Relaxed structures: P42/mnm SnO2(110) on Pnnm RuSb2(101)

2 cells of SnO2(110) on 1 of RuSb2(101), with [001] along [010]; the film is strained by +4.5% and +0.7% in the plane and −1.4% along its normal. The learned potential PET-MAD placed the film on the substrate, for up to three pairs of terminations. DFT then relaxed up to 6 Å on each side of the interface, with the rest of the substrate held and the rest of the film rigid, and the same atoms of each slab alone.

The interface (48 O, 16 Ru, 32 Sb and 24 Sn atoms), relaxed in r2SCAN+rVV10:
120
Lattice="6.6964 0 0 0 6.7652 0 0 0 56" pbc="T T F"
Sb 2.377 2.922 7.371
Sb 0.979 6.298 7.379
Ru 3.272 0.563 7.934
Ru 0.081 3.942 7.929
Sb 5.732 1.546 8.148
Sb 4.323 4.936 8.142
Sb 2.394 1.38 10.17
Sb 0.96 4.754 10.169
Ru 6.684 2.309 10.664
Ru 3.362 5.695 10.664
Sb 4.302 3.307 11.123
Sb 5.75 6.682 11.123
Sb 0.948 3.236 12.939
Sb 2.4 6.618 12.939
Ru 0 0.809 13.453
Ru 3.348 4.191 13.453
Sb 4.296 1.765 13.966
Sb 5.748 5.147 13.966
Sb 0.948 1.721 15.76
Sb 2.4 5.103 15.76
Ru 3.348 2.677 16.273
Ru 0 6.059 16.273
Sb 4.296 0.25 16.786
Sb 5.748 3.632 16.786
Sb 0.948 0.206 18.58
Sb 2.4 3.589 18.58
Ru 3.348 1.162 19.093
Ru 0 4.544 19.093
Sb 5.748 2.118 19.607
Sb 4.296 5.5 19.607
Sb 2.4 2.074 21.4
Sb 0.948 5.456 21.4
Ru 0 3.03 21.913
Ru 3.348 6.412 21.913
Sb 5.748 0.603 22.427
Sb 4.296 3.985 22.427
Sb 2.393 0.545 24.247
Sb 0.946 3.914 24.239
Ru 3.33 4.888 24.701
Ru 6.695 1.532 24.772
Sb 4.292 2.51 25.207
Sb 5.744 5.847 25.182
Sb 2.319 5.673 27.061
Sb 0.993 2.31 27.22
Ru 6.635 6.736 27.461
Ru 3.398 3.349 27.551
Sb 4.212 0.888 27.797
Sb 5.652 4.382 27.998
O 0.292 0.053 29.555
O 3.696 0.085 29.616
O 5.447 4.672 30.405
Sn 3.562 3.3 30.453
O 5.368 2.063 30.74
O 1.875 4.651 30.657
O 1.888 2.008 30.775
Sn 0.302 3.309 30.841
Sn 1.944 6.708 30.788
Sn 5.369 6.763 30.85
O 3.649 6.648 32.051
O 0.3 6.675 32.09
O 3.645 3.385 32.65
O 0.274 3.402 32.814
O 1.968 1.285 34.031
O 5.307 1.279 34.028
Sn 1.988 3.361 34.035
Sn 5.282 3.355 34.046
O 1.967 5.429 34.073
O 5.309 5.428 34.064
Sn 0.291 6.731 34.096
Sn 3.636 6.729 34.072
O 0.287 3.354 35.325
O 3.636 3.354 35.325
O 0.287 6.734 36.087
O 3.635 6.734 36.087
O 1.96 2.052 37.362
O 5.308 2.052 37.362
Sn 0.286 3.353 37.363
Sn 3.634 3.353 37.363
O 1.96 4.654 37.365
O 5.308 4.654 37.365
Sn 1.961 6.735 37.363
Sn 5.31 6.735 37.363
O 0.287 6.736 38.639
O 3.636 6.736 38.639
O 0.287 3.352 39.401
O 3.635 3.352 39.401
O 1.96 1.272 40.679
O 5.308 1.272 40.679
Sn 1.961 3.353 40.678
Sn 5.31 3.353 40.678
O 1.96 5.434 40.676
O 5.308 5.434 40.676
Sn 0.286 6.736 40.677
Sn 3.634 6.736 40.677
O 0.287 3.354 41.954
O 3.636 3.354 41.954
O 0.287 6.734 42.716
O 3.635 6.734 42.716
Sn 1.961 6.733 43.939
Sn 5.309 6.733 43.939
O 1.964 2.031 43.972
O 5.313 2.031 43.972
Sn 0.29 3.35 44.018
Sn 3.638 3.35 44.018
O 1.965 4.67 43.975
O 5.313 4.67 43.975
O 0.287 6.734 45.233
O 3.635 6.734 45.233
O 0.289 3.348 46.043
O 3.637 3.348 46.043
Sn 0.283 6.731 47.221
Sn 3.631 6.731 47.221
O 1.958 1.21 47.464
O 5.306 1.21 47.464
Sn 1.96 3.349 47.476
Sn 5.308 3.349 47.476
O 1.958 5.486 47.465
O 5.307 5.486 47.465
O 0.285 3.355 48.595
O 3.633 3.355 48.595

The strained slab of P42/mnm SnO2(110) alone (48 O and 24 Sn atoms), relaxed in r2SCAN+rVV10:
72
Lattice="6.6964 0 0 0 6.7652 0 0 0 33.6" pbc="T T F"
O 0.067 0.196 7.226
O 3.416 0.197 7.226
Sn 1.742 0.197 8.346
Sn 5.09 0.197 8.347
O 1.742 2.332 8.374
O 5.09 2.332 8.374
O 1.742 4.827 8.374
O 5.09 4.827 8.374
Sn 0.068 3.579 8.607
Sn 3.416 3.579 8.607
O 0.07 0.196 9.782
O 3.417 0.197 9.782
O 0.069 3.58 10.584
O 3.417 3.58 10.584
Sn 0.069 0.197 11.802
Sn 3.417 0.197 11.802
O 1.743 1.52 11.845
O 5.091 1.52 11.847
O 1.743 5.641 11.845
O 5.091 5.641 11.846
Sn 1.743 3.58 11.883
Sn 5.091 3.58 11.883
O 0.069 3.582 13.105
O 3.418 3.582 13.105
O 0.069 0.197 13.867
O 3.417 0.197 13.867
Sn 1.743 0.198 15.144
Sn 5.092 0.198 15.144
O 1.742 2.28 15.142
O 5.09 2.28 15.142
Sn 0.068 3.581 15.143
Sn 3.416 3.581 15.143
O 1.742 4.882 15.145
O 5.09 4.882 15.145
O 0.069 0.199 16.42
O 3.418 0.199 16.42
O 0.069 3.58 17.182
O 3.417 3.58 17.182
Sn 0.068 0.199 18.458
Sn 3.416 0.199 18.458
O 1.742 1.5 18.459
O 5.09 1.5 18.459
Sn 1.743 3.581 18.458
Sn 5.092 3.581 18.458
O 1.742 5.662 18.456
O 5.09 5.662 18.456
O 0.069 3.582 19.734
O 3.418 3.582 19.734
O 0.069 0.197 20.496
O 3.417 0.197 20.496
Sn 1.743 0.196 21.719
Sn 5.091 0.196 21.719
O 1.746 2.259 21.753
O 5.095 2.259 21.753
Sn 0.072 3.578 21.799
Sn 3.42 3.578 21.799
O 1.747 4.898 21.755
O 5.095 4.898 21.755
O 0.069 0.197 23.014
O 3.417 0.197 23.014
O 0.071 3.576 23.823
O 3.42 3.576 23.823
Sn 0.065 0.194 25.001
Sn 3.413 0.194 25.001
O 1.74 1.438 25.245
O 5.088 1.438 25.245
O 1.74 5.714 25.245
O 5.089 5.714 25.245
Sn 1.742 3.577 25.256
Sn 5.09 3.577 25.256
O 0.067 3.583 26.375
O 3.415 3.583 26.375
